Relaxed structures from a DFT study of interstitial H in amorphous In-Zn oxide (In:Zn = 5:1)

They can include metastable forms and reference structures, such as a clean host or a free molecule. Learned potentials proposed many of the starting structures, and made any amorphous part.

A periodic cell (HIn60O102Zn12, charge +1), relaxed in HSE06:
175
Lattice="13.2377 0 0 0 13.2377 0 0 0 13.2377" pbc="T T T"
O 11.721 0.846 0.144
O 11.969 4.148 0.11
O 0.522 9.562 0.14
O 1.132 12.728 0.108
In 3.164 12.847 0.088
O 11.385 7.262 0.253
In 5.604 8.256 0.306
In 2.633 4.747 0.407
O 5.05 11.893 0.438
O 6.827 1.575 0.674
In 12.958 5.987 0.714
O 3.629 9.015 0.842
In 7.049 12.831 0.809
In 13.048 2.547 0.97
In 11.803 9.241 1.021
O 3.766 1.273 1.055
O 7.439 4.268 1.123
In 8.948 7.208 1.074
O 9.047 11.815 1.08
O 4.369 3.848 1.268
Zn 0.888 11.198 1.266
In 10.899 12.71 1.384
O 1.782 6.292 1.593
O 1.594 3.455 1.795
In 5.747 5.353 1.75
O 6.228 9.485 1.85
O 12.235 11.214 2.019
O 9.468 9.02 2.07
O 7.166 6.951 2.237
O 2.617 11.653 2.166
In 4.642 10.898 2.316
In 7.301 2.736 2.516
In 2.872 7.927 2.458
In 3.521 2.425 2.702
O 12.074 2.674 2.747
O 6.72 11.907 2.651
O 12.703 5.617 2.791
O 9.792 6.233 2.781
In 8.159 10.459 2.793
O 12.057 8.626 2.922
O 4.428 6.614 3.032
O 8.077 0.908 3.182
In 10.946 4.488 3.165
O 11.081 0.11 3.332
O 5.451 1.882 3.522
In 1.325 4.677 3.455
In 5.919 8.193 3.522
O 9.162 3.442 3.566
O 6.43 4.478 3.652
O 1.589 8.723 3.834
O 4.179 9.339 3.775
O 2.11 1.329 3.901
In 8.039 5.749 3.866
In 10.253 8.374 3.911
In 13.037 1.455 4.134
In 13.226 7.444 4.096
In 11.815 11.491 4.116
In 2.515 12.524 4.095
In 6.402 0.124 4.184
In 9.74 1.48 4.221
O 3.283 3.995 4.213
O 4.636 12.135 4.188
O 9.806 10.607 4.318
O 7.108 9.647 4.648
O 0.247 12.756 4.619
In 4.62 5.609 4.95
O 1.274 6.098 4.9
O 0.569 3.288 4.991
O 6.398 6.868 5.063
O 10.982 4.91 5.204
O 9.049 7.191 5.203
Zn 5.367 2.621 5.332
Zn 5.602 10.867 5.393
O 11.436 2.026 5.451
O 11.713 7.992 5.451
In 2.814 9.272 5.49
O 2.202 11.271 5.692
In 2.386 2.671 5.802
O 9.481 0.177 5.918
O 7.163 2.014 5.938
O 6.991 12.277 5.991
O 12.079 11.033 6.147
O 3.598 7.128 6.25
In 7.542 8.229 6.246
In 8.998 11.374 6.183
O 4.031 1.55 6.257
In 12.326 3.855 6.305
O 5.487 4.301 6.335
In 10.582 6.43 6.489
O 4.677 9.844 6.701
In 0.591 12.232 6.745
In 7.656 3.747 6.94
In 1.703 6.184 6.921
O 1.126 8.461 6.886
In 12.371 9.255 7.081
O 8.917 9.544 7.131
O 1.305 1.1 7.204
In 10.697 1.262 7.246
O 2.599 4.299 7.152
O 12.779 5.647 7.262
In 7.71 0.615 7.381
Zn 4.869 7.943 7.506
O 9.034 5.231 7.573
Zn 3.217 0.78 7.816
O 9.029 2.312 7.978
O 6.714 7.508 7.987
O 11.161 7.729 8.027
O 12.154 0.091 8.129
O 11.757 2.967 8.112
In 4.405 4.035 8.219
O 1.052 10.898 8.306
O 9.048 12.324 8.282
Zn 4.575 10.806 8.425
O 6.516 4.076 8.677
In 1.872 8.887 8.812
In 0.142 1.795 8.921
O 3.535 12.432 8.873
O 1.348 6.776 9.04
O 3.925 8.898 9.025
In 9.729 9.033 8.974
Zn 10.145 3.788 9.127
O 11.452 10.177 9.11
O 3.929 2.175 9.15
In 7.648 5.862 9.163
In 12.504 6.477 9.152
O 6.876 0.883 9.386
In 11.115 12.188 9.505
O 4.088 5.548 9.648
Zn 4.941 0.41 9.847
O 5.86 11.593 9.764
O 1.134 3.562 9.914
Zn 7.143 2.753 9.971
O 9.079 7.32 10.026
In 1.802 11.788 10.06
In 7.878 12.22 10.075
O 1.413 0.641 10.235
O 8.63 4.122 10.321
O 11.472 5.051 10.318
Zn 4.559 7.609 10.397
O 8.554 10.083 10.425
In 2.239 5.617 10.603
O 6.353 6.624 10.64
O 1.258 9.64 10.624
O 11.999 1.838 10.708
O 12.043 7.803 10.719
O 12.805 11.912 10.817
In 2.649 2.295 10.878
In 7.479 8.31 11.036
O 9.772 12.837 10.975
In 12.485 9.813 11.15
In 12.847 3.754 11.407
Zn 5.191 5.16 11.463
In 10.576 6.602 11.543
O 2.981 7.395 11.513
O 5.556 9.08 11.621
O 4.161 0.903 11.651
O 6.263 3.463 11.662
In 5.268 11.127 11.705
O 3.132 11.204 11.741
Zn 10.398 1.245 11.759
In 0.011 0.42 11.91
O 3.433 4.037 11.862
O 7.301 11.871 12.153
O 0.925 5.352 12.274
In 2.354 9.164 12.38
O 0.923 2.307 12.47
In 8.159 4.099 12.45
In 8.984 10.588 12.542
O 8.988 6 12.644
O 10.988 10.172 12.587
O 9.666 2.691 12.772
In 5.088 2.328 13.041
O 8.047 8.706 12.973
H 10.441 3.203 13.083
O 5.176 6.284 13.211

A periodic cell (HIn60O102Zn12, charge +1), relaxed in r2SCAN:
175
Lattice="13.2377 0 0 0 13.2377 0 0 0 13.2377" pbc="T T T"
O 12.041 4.28 0.141
O 0.451 9.512 0.125
In 3.181 12.861 0.068
O 9.336 1.046 0.298
O 11.292 7.295 0.322
In 5.791 8.294 0.318
O 12.184 0.882 0.418
In 2.593 4.717 0.387
O 5.014 11.946 0.406
In 12.988 6.118 0.685
O 6.694 1.796 0.755
O 3.711 9.023 0.797
In 7.521 13.153 0.793
O 3.556 1.396 0.989
In 13.061 2.647 1.017
In 8.987 7.116 1.023
In 11.648 9.356 1.076
Zn 0.762 11.309 1.136
O 9.123 11.633 1.125
O 4.356 3.899 1.291
O 7.551 4.382 1.294
In 10.718 13.062 1.37
O 1.789 6.353 1.519
In 5.698 5.419 1.733
O 1.58 3.513 1.844
O 12.139 11.402 1.799
O 6.275 9.554 1.879
O 9.484 8.964 2.024
O 2.537 11.71 2.065
O 7.123 6.992 2.174
In 4.681 10.992 2.249
In 2.876 7.988 2.417
O 6.752 12.041 2.501
In 7.22 2.81 2.638
In 3.515 2.456 2.729
In 8.143 10.492 2.697
O 12.013 2.795 2.807
O 12.689 5.796 2.808
O 9.776 6.257 2.797
O 4.407 6.66 3.031
O 8.101 0.966 3.144
O 12.061 9.059 3.094
In 10.938 4.564 3.188
O 11.085 0.174 3.393
In 1.292 4.746 3.495
In 5.892 8.238 3.526
O 5.432 1.912 3.593
O 9.063 3.566 3.707
O 6.308 4.555 3.689
O 4.159 9.412 3.73
O 1.57 8.809 3.767
O 2.12 1.35 3.93
In 8.014 5.748 3.884
In 10.209 8.449 3.922
In 11.843 11.401 3.943
In 2.454 12.509 4.025
In 6.41 0.108 4.116
In 12.98 1.444 4.111
In 13.198 7.561 4.069
O 4.615 12.162 4.135
O 3.276 4.036 4.238
In 9.727 1.566 4.253
O 9.759 10.642 4.255
O 0.25 12.721 4.534
O 7.072 9.717 4.635
O 1.278 6.205 4.889
O 0.563 3.305 4.983
In 4.632 5.608 4.968
O 6.369 6.922 5.088
O 10.963 4.901 5.25
O 9.004 7.244 5.158
Zn 5.444 2.674 5.397
O 11.667 7.968 5.447
Zn 5.56 10.915 5.379
O 11.44 2.038 5.495
In 2.786 9.296 5.451
O 2.21 11.299 5.687
In 2.395 2.674 5.798
O 9.441 0.227 5.911
O 7.255 2.074 5.944
O 6.982 12.295 5.959
O 12.03 11.029 6.07
In 9.056 11.388 6.136
O 3.583 7.167 6.218
In 7.533 8.321 6.211
O 4.11 1.656 6.345
In 12.327 3.843 6.334
O 5.58 4.355 6.444
In 10.514 6.449 6.469
O 4.627 9.909 6.693
In 0.558 12.205 6.703
O 1.086 8.476 6.836
In 1.71 6.191 6.917
In 7.8 3.729 7.028
O 1.368 1.085 7.13
In 12.311 9.255 7.066
O 9.014 9.531 7.089
O 2.644 4.314 7.165
In 10.719 1.195 7.264
O 12.851 5.603 7.286
In 7.708 0.599 7.354
O 8.827 5.47 7.422
Zn 4.805 8.027 7.44
Zn 3.265 0.745 7.788
O 11.162 7.653 8.04
O 6.64 7.761 8
O 12.223 0.032 8.102
O 9.121 2.313 8.112
O 11.848 2.874 8.144
In 4.471 3.973 8.232
O 9.106 12.315 8.231
O 1.058 10.926 8.329
Zn 4.551 10.822 8.449
In 0.243 1.775 8.832
In 1.823 8.936 8.756
O 6.739 4.066 8.859
In 7.489 6.073 8.944
O 3.524 12.449 8.894
O 3.882 8.898 9.016
In 9.755 8.977 8.972
O 1.372 6.797 9.062
O 11.513 10.088 9.062
O 3.932 2.166 9.18
In 12.495 6.387 9.166
O 6.861 0.838 9.337
In 11.156 12.105 9.473
Zn 10.448 3.179 9.626
O 4.137 5.546 9.631
O 5.88 11.559 9.737
Zn 4.945 0.381 9.841
O 1.139 3.586 9.892
O 9.042 7.247 10.005
In 7.894 12.187 10.019
Zn 7.262 2.616 10.09
In 1.772 11.789 10.141
O 1.352 0.661 10.212
O 11.402 4.928 10.326
Zn 4.609 7.648 10.296
O 8.546 10.056 10.369
In 2.249 5.487 10.49
O 6.327 6.643 10.59
O 1.274 9.544 10.648
O 11.788 1.891 10.787
O 12.042 7.681 10.752
O 12.785 11.871 10.813
In 2.628 2.258 10.904
O 9.035 2.835 11.035
In 7.474 8.333 10.989
O 9.791 12.653 10.95
In 12.52 9.723 11.205
Zn 5.287 5.134 11.416
In 12.863 3.763 11.456
O 4.171 0.882 11.631
In 10.543 6.518 11.567
O 3.096 7.367 11.636
O 5.567 9.08 11.602
O 3.236 11.122 11.606
O 6.331 3.49 11.698
In 5.35 11.161 11.738
Zn 10.056 1.21 11.761
In 13.167 0.453 11.896
O 3.503 4.007 11.86
O 0.989 5.4 12.206
O 7.341 11.964 12.156
O 0.974 2.353 12.43
H 3.667 7.021 12.37
In 2.376 9.321 12.432
O 10.914 9.983 12.472
In 9.002 10.649 12.482
O 8.982 5.754 12.622
In 8.204 3.746 12.734
O 1.253 12.436 12.878
In 4.982 2.378 13.007
O 8.024 8.636 12.957
O 5.078 6.35 13.151

A periodic cell (HIn60O102Zn12, charge +1), relaxed in HSE06:
175
Lattice="13.2377 0 0 0 13.2377 0 0 0 13.2377" pbc="T T T"
O 12.061 4.247 0.138
O 0.446 9.552 0.103
In 3.184 12.888 0.086
O 9.39 0.974 0.304
O 11.319 7.281 0.29
In 5.76 8.291 0.321
In 2.58 4.699 0.394
O 4.954 11.89 0.395
O 12.265 0.819 0.472
In 12.978 6.076 0.7
O 6.686 1.746 0.78
O 3.674 8.992 0.789
In 7.576 13.146 0.796
O 3.587 1.396 1.02
In 13.075 2.627 1.017
In 8.989 7.127 1.039
In 11.687 9.339 1.061
Zn 0.76 11.333 1.131
O 9.141 11.602 1.146
O 4.357 3.901 1.291
O 7.529 4.358 1.26
In 10.754 13.022 1.373
O 1.777 6.34 1.498
In 5.699 5.415 1.724
O 1.586 3.503 1.849
O 6.247 9.542 1.873
O 12.153 11.37 1.878
O 9.451 8.952 2.058
O 2.523 11.73 2.075
O 7.114 6.988 2.16
In 4.654 10.974 2.243
In 2.869 7.951 2.407
O 6.754 12.026 2.468
In 7.238 2.803 2.622
In 3.54 2.467 2.745
In 8.128 10.482 2.699
O 12.07 2.809 2.814
O 12.69 5.738 2.804
O 9.755 6.187 2.756
O 4.41 6.652 3.025
O 12.059 8.907 3.018
O 8.083 0.957 3.159
In 10.93 4.532 3.205
O 11.065 0.194 3.392
In 1.271 4.699 3.511
In 5.878 8.236 3.511
O 5.451 1.924 3.615
O 9.083 3.519 3.686
O 6.334 4.554 3.668
O 4.149 9.403 3.717
In 8.006 5.768 3.849
O 1.578 8.726 3.777
O 2.161 1.365 3.948
In 10.228 8.498 3.932
In 11.825 11.491 3.994
In 2.45 12.535 4.015
In 6.386 0.093 4.065
In 12.963 1.476 4.142
In 13.188 7.503 4.055
O 4.606 12.156 4.102
O 3.271 4.046 4.238
In 9.696 1.544 4.275
O 9.771 10.658 4.28
O 7.065 9.715 4.625
O 0.246 12.783 4.56
O 1.216 6.144 4.913
O 0.566 3.283 5.026
In 4.642 5.606 4.962
O 6.375 6.923 5.05
O 9.017 7.255 5.114
O 10.973 4.915 5.255
Zn 5.483 2.674 5.424
O 11.674 7.976 5.434
In 2.771 9.296 5.429
Zn 5.543 10.918 5.37
O 11.409 2.072 5.494
O 2.188 11.29 5.633
In 2.414 2.681 5.801
O 9.459 0.214 5.936
O 6.964 12.322 5.92
O 7.289 2.096 6.004
O 12.114 11.016 6.054
In 8.975 11.385 6.137
O 3.565 7.161 6.192
In 7.541 8.303 6.178
In 12.329 3.866 6.347
O 4.12 1.7 6.379
In 10.502 6.467 6.448
O 5.565 4.372 6.451
O 4.593 9.931 6.685
In 0.596 12.202 6.711
In 1.704 6.192 6.919
O 1.083 8.49 6.862
In 12.308 9.244 7.043
O 1.379 1.07 7.147
In 7.835 3.73 7.076
O 8.994 9.521 7.076
O 2.627 4.318 7.171
In 10.731 1.222 7.259
O 12.846 5.613 7.303
In 7.712 0.592 7.37
O 8.812 5.497 7.396
Zn 4.779 8.049 7.412
Zn 3.271 0.777 7.815
O 6.617 7.749 7.935
O 11.149 7.666 8.015
O 12.204 0.045 8.102
O 9.159 2.321 8.143
O 11.885 2.874 8.144
In 4.452 3.978 8.219
O 9 12.27 8.204
O 1.12 10.959 8.343
Zn 4.542 10.831 8.464
In 0.262 1.771 8.829
In 1.817 8.944 8.768
O 6.758 4.092 8.865
In 7.47 6.105 8.91
O 3.552 12.477 8.909
O 3.872 8.896 9.006
In 9.75 8.991 8.959
O 11.496 10.113 9.027
O 1.362 6.795 9.068
O 3.936 2.192 9.202
In 12.487 6.418 9.159
O 6.866 0.842 9.346
In 11.168 12.115 9.469
Zn 10.478 3.18 9.646
O 4.122 5.52 9.641
O 5.887 11.551 9.767
Zn 4.954 0.396 9.861
O 1.146 3.574 9.905
O 9.03 7.257 9.975
In 7.891 12.163 10.033
Zn 7.264 2.624 10.093
O 1.352 0.668 10.218
In 1.792 11.806 10.153
O 11.428 4.958 10.34
Zn 4.611 7.683 10.311
O 8.563 10.035 10.398
In 2.239 5.485 10.49
O 6.321 6.662 10.561
O 1.245 9.532 10.645
O 11.995 7.734 10.708
O 11.792 1.912 10.822
O 12.779 11.883 10.816
In 2.633 2.267 10.915
O 9.781 12.71 10.869
In 7.496 8.308 11.015
O 9.032 2.871 11.058
In 12.509 9.75 11.207
Zn 5.26 5.136 11.394
In 12.88 3.762 11.46
In 10.557 6.542 11.555
O 3.096 7.376 11.631
O 5.597 9.078 11.618
O 3.242 11.078 11.559
O 4.168 0.903 11.655
O 6.319 3.5 11.706
In 5.348 11.147 11.745
Zn 10.036 1.225 11.755
In 13.18 0.458 11.902
O 3.485 4.009 11.877
O 0.985 5.396 12.2
O 7.356 11.937 12.182
O 0.979 2.345 12.435
H 3.655 7.03 12.366
In 2.36 9.328 12.419
O 10.923 10.022 12.5
In 8.981 10.598 12.525
O 8.979 5.822 12.602
In 8.186 3.861 12.677
O 1.288 12.429 12.846
In 5.003 2.376 13.032
O 8.032 8.631 12.97
O 5.095 6.355 13.149

A periodic cell (HIn60O102Zn12, charge +1), relaxed in r2SCAN:
175
Lattice="13.2377 0 0 0 13.2377 0 0 0 13.2377" pbc="T T T"
In 3.153 12.754 0.028
O 11.798 1.074 0.11
O 12.011 4.314 0.077
O 0.457 9.554 0.096
O 11.325 7.312 0.315
In 5.662 8.219 0.296
O 9.088 1.12 0.369
In 2.753 4.916 0.389
O 5.026 11.972 0.426
H 2.402 1.854 0.592
In 13.012 6.115 0.68
O 3.687 9.04 0.811
In 7.371 13.088 0.781
O 3.232 1.46 0.927
O 6.293 1.577 1.015
In 13.002 2.676 0.951
In 9 7.138 1.03
In 11.657 9.376 1.051
O 9.078 11.648 1.115
Zn 0.761 11.278 1.165
O 4.386 3.848 1.342
O 7.554 4.236 1.26
In 10.618 13.116 1.345
O 1.802 6.412 1.552
O 1.591 3.574 1.757
In 5.779 5.359 1.769
O 6.267 9.482 1.839
O 12.092 11.448 1.761
O 9.506 8.977 2.021
O 2.582 11.671 2.071
O 7.189 6.926 2.22
In 4.69 10.937 2.256
In 2.909 8.002 2.464
O 6.724 11.975 2.536
In 7.2 2.73 2.643
In 8.142 10.468 2.699
In 3.562 2.501 2.784
O 12.035 2.783 2.752
O 12.7 5.795 2.792
O 9.808 6.248 2.778
O 4.439 6.628 3.025
O 12.088 9.083 3.069
O 8.075 0.92 3.214
In 10.954 4.556 3.167
O 11.073 0.207 3.348
In 1.312 4.753 3.446
In 5.932 8.189 3.514
O 5.399 1.88 3.676
O 9.09 3.541 3.675
O 6.356 4.501 3.707
O 1.586 8.845 3.786
O 4.195 9.372 3.756
O 2.153 1.353 3.903
In 8.07 5.707 3.907
In 10.243 8.465 3.921
In 11.827 11.425 3.906
In 2.47 12.506 4.017
In 6.388 0.064 4.144
In 12.991 1.452 4.077
In 13.222 7.581 4.059
O 9.763 10.651 4.245
O 4.612 12.12 4.157
In 9.713 1.559 4.274
O 3.279 4.056 4.256
O 0.251 12.73 4.492
O 7.089 9.681 4.62
O 0.577 3.305 4.935
O 1.295 6.206 4.856
In 4.663 5.596 4.987
O 6.413 6.88 5.089
O 9.051 7.246 5.146
O 10.949 4.909 5.224
O 11.708 8.012 5.445
Zn 5.598 10.873 5.382
O 11.454 2.044 5.457
Zn 5.475 2.649 5.466
In 2.799 9.322 5.474
O 2.204 11.328 5.692
In 2.39 2.671 5.802
O 9.479 0.22 5.939
O 7.295 2.079 5.987
O 7.009 12.273 5.981
O 12.001 11.062 6.051
O 3.617 7.138 6.235
In 7.565 8.293 6.204
In 9.102 11.385 6.15
In 12.346 3.864 6.281
O 4.097 1.652 6.372
O 5.591 4.342 6.477
In 10.573 6.474 6.465
O 4.631 9.897 6.693
In 0.537 12.236 6.679
O 1.129 8.477 6.816
In 1.723 6.185 6.883
O 1.356 1.092 7.139
In 7.851 3.737 7.062
In 12.369 9.314 7.084
O 9.021 9.531 7.083
O 2.631 4.298 7.166
O 12.82 5.644 7.228
In 10.763 1.228 7.253
In 7.747 0.586 7.378
O 8.859 5.501 7.417
Zn 4.824 8.012 7.466
Zn 3.249 0.718 7.795
O 11.193 7.71 8.035
O 6.668 7.766 7.994
O 12.228 0.039 8.114
O 9.163 2.311 8.136
O 11.889 2.914 8.082
In 4.462 3.944 8.239
O 0.979 10.878 8.264
O 9.113 12.299 8.268
Zn 4.566 10.808 8.447
In 1.853 8.896 8.759
In 0.238 1.795 8.87
O 6.802 4.069 8.887
O 3.496 12.408 8.887
In 7.505 6.085 8.952
O 1.365 6.784 8.998
O 3.913 8.908 9.023
In 9.751 9 8.97
In 12.499 6.402 9.132
O 11.494 10.127 9.099
O 3.971 2.117 9.186
O 6.893 0.84 9.361
In 11.144 12.146 9.502
Zn 10.532 3.171 9.622
O 4.16 5.439 9.678
O 5.851 11.597 9.759
Zn 4.955 0.372 9.855
O 1.216 3.621 9.913
O 9.064 7.263 10.015
Zn 7.361 2.611 10.094
In 1.744 11.766 10.06
In 7.9 12.2 10.056
O 1.399 0.652 10.225
O 11.441 4.953 10.311
Zn 4.56 7.675 10.417
O 8.531 10.067 10.376
In 2.275 5.623 10.527
O 11.959 1.95 10.632
O 6.319 6.667 10.588
O 1.266 9.603 10.602
O 12.104 7.68 10.752
O 12.821 11.891 10.824
In 2.658 2.279 10.88
In 7.477 8.332 11.003
O 9.805 12.716 10.994
O 9.156 2.819 11.05
In 12.512 9.739 11.178
In 12.932 3.802 11.431
Zn 5.317 5.129 11.415
O 3.013 7.367 11.524
In 10.586 6.54 11.567
O 5.562 9.094 11.622
O 4.174 0.875 11.68
O 6.44 3.476 11.712
O 3.145 11.156 11.69
In 5.306 11.156 11.743
In 13.162 0.473 11.871
Zn 10.079 1.217 11.912
O 3.592 3.909 11.953
O 7.312 11.926 12.153
O 1.04 5.383 12.255
In 2.357 9.159 12.384
O 10.904 9.986 12.448
O 0.995 2.323 12.476
In 8.975 10.608 12.51
O 9.016 5.784 12.624
In 8.333 3.787 12.706
In 5.002 2.443 12.949
O 8.034 8.625 12.961
O 5.131 6.225 13.204
O 1.132 12.718 13.198

A periodic cell (HIn60O102Zn12, charge +1), relaxed in HSE06:
175
Lattice="13.2377 0 0 0 13.2377 0 0 0 13.2377" pbc="T T T"
In 3.16 12.764 0.017
O 11.803 1.027 0.112
O 12.026 4.298 0.053
O 0.465 9.569 0.094
O 11.356 7.303 0.285
In 5.622 8.215 0.299
O 9.114 1.023 0.413
In 2.672 4.796 0.411
O 5 11.941 0.424
H 2.415 1.839 0.678
In 12.999 6.08 0.694
O 3.649 8.997 0.8
In 7.389 13.069 0.79
In 12.964 2.652 0.934
O 3.248 1.438 0.979
O 6.304 1.558 1.018
In 8.996 7.147 1.046
In 11.695 9.358 1.039
O 9.089 11.598 1.132
O 7.532 4.213 1.232
Zn 0.766 11.289 1.164
O 4.373 3.845 1.361
In 10.63 13.064 1.355
O 1.797 6.344 1.566
O 1.553 3.518 1.775
In 5.771 5.355 1.756
O 6.239 9.472 1.823
O 12.108 11.423 1.828
O 9.483 8.954 2.068
O 2.579 11.677 2.075
O 7.175 6.926 2.205
In 4.672 10.927 2.253
In 2.903 7.955 2.446
O 6.729 11.958 2.522
In 7.221 2.727 2.635
O 12.038 2.771 2.743
O 9.775 6.155 2.721
In 8.131 10.449 2.693
In 3.608 2.494 2.82
O 12.691 5.738 2.783
O 4.444 6.623 3.018
O 12.09 8.966 3.011
O 8.055 0.916 3.239
In 10.938 4.52 3.183
O 11.05 0.212 3.351
In 1.304 4.721 3.449
In 5.92 8.189 3.495
O 5.43 1.888 3.712
O 9.092 3.5 3.676
O 6.37 4.501 3.685
O 4.186 9.365 3.736
O 1.596 8.747 3.79
O 2.223 1.358 3.944
In 8.059 5.723 3.87
In 10.263 8.534 3.947
In 11.82 11.499 3.948
In 13.203 7.522 4.035
In 2.469 12.521 3.999
In 6.375 0.05 4.115
In 12.959 1.479 4.096
O 4.609 12.121 4.133
In 9.688 1.54 4.29
O 3.272 4.068 4.253
O 9.775 10.675 4.271
O 0.253 12.792 4.5
O 7.085 9.68 4.605
O 0.572 3.277 4.947
O 1.211 6.138 4.885
In 4.671 5.6 4.982
O 6.422 6.882 5.048
O 9.071 7.254 5.098
O 10.969 4.918 5.223
O 11.422 2.077 5.449
O 11.717 8.015 5.431
In 2.783 9.316 5.446
Zn 5.581 10.869 5.366
Zn 5.521 2.671 5.498
O 2.178 11.311 5.629
In 2.396 2.679 5.798
O 9.49 0.214 5.966
O 12.097 11.047 6.028
O 6.991 12.298 5.963
O 7.328 2.11 6.059
In 9.017 11.391 6.15
O 3.594 7.136 6.206
In 7.582 8.275 6.163
In 12.363 3.89 6.285
In 10.573 6.484 6.442
O 4.113 1.762 6.454
O 5.562 4.378 6.496
O 4.595 9.921 6.676
In 0.578 12.232 6.684
O 1.127 8.496 6.839
In 1.706 6.199 6.884
In 7.914 3.74 7.116
In 12.364 9.297 7.053
O 9.006 9.53 7.064
O 1.367 1.079 7.155
In 10.787 1.254 7.242
O 2.578 4.304 7.165
O 12.798 5.665 7.241
In 7.761 0.589 7.403
O 8.854 5.535 7.383
Zn 4.801 8.04 7.43
Zn 3.248 0.761 7.83
O 6.648 7.759 7.916
O 11.178 7.731 8.007
O 12.214 0.048 8.107
O 11.934 2.917 8.064
O 9.217 2.314 8.172
In 4.404 3.927 8.208
O 1.055 10.919 8.276
O 9.04 12.266 8.254
Zn 4.556 10.824 8.45
In 1.847 8.914 8.77
In 0.25 1.794 8.876
O 6.862 4.1 8.898
In 7.488 6.124 8.909
O 3.525 12.439 8.9
O 1.348 6.797 9.002
O 3.902 8.923 9.003
In 9.742 9.018 8.953
In 12.482 6.434 9.124
O 11.479 10.151 9.072
O 3.975 2.134 9.225
O 6.907 0.843 9.373
In 11.146 12.161 9.488
Zn 10.558 3.156 9.649
O 4.138 5.375 9.693
O 5.857 11.595 9.786
Zn 4.965 0.382 9.877
O 1.235 3.619 9.929
O 9.055 7.273 9.981
Zn 7.365 2.62 10.102
In 1.765 11.786 10.07
In 7.898 12.18 10.068
O 1.408 0.662 10.234
O 11.462 4.98 10.32
Zn 4.576 7.745 10.425
O 8.543 10.049 10.395
In 2.275 5.655 10.53
O 6.302 6.705 10.536
O 11.992 1.973 10.621
O 1.243 9.618 10.6
O 12.06 7.73 10.713
O 12.816 11.911 10.806
In 2.66 2.289 10.899
O 9.799 12.749 10.939
In 7.509 8.3 11.04
O 9.157 2.832 11.101
In 12.496 9.772 11.159
In 12.954 3.806 11.42
Zn 5.3 5.143 11.392
O 3.012 7.407 11.487
In 10.6 6.56 11.558
O 5.604 9.102 11.647
O 4.174 0.887 11.709
O 6.423 3.489 11.708
O 3.156 11.147 11.676
In 5.318 11.149 11.754
In 13.168 0.478 11.866
Zn 10.034 1.202 11.945
O 3.589 3.877 12
O 7.329 11.911 12.171
O 1.048 5.388 12.251
In 2.338 9.174 12.371
O 0.982 2.324 12.486
O 10.933 10.035 12.475
In 8.98 10.582 12.526
O 9.011 5.846 12.6
In 8.292 3.894 12.656
In 5.015 2.446 12.971
O 8.088 8.631 12.967
O 5.219 6.231 13.179
O 1.151 12.702 13.163
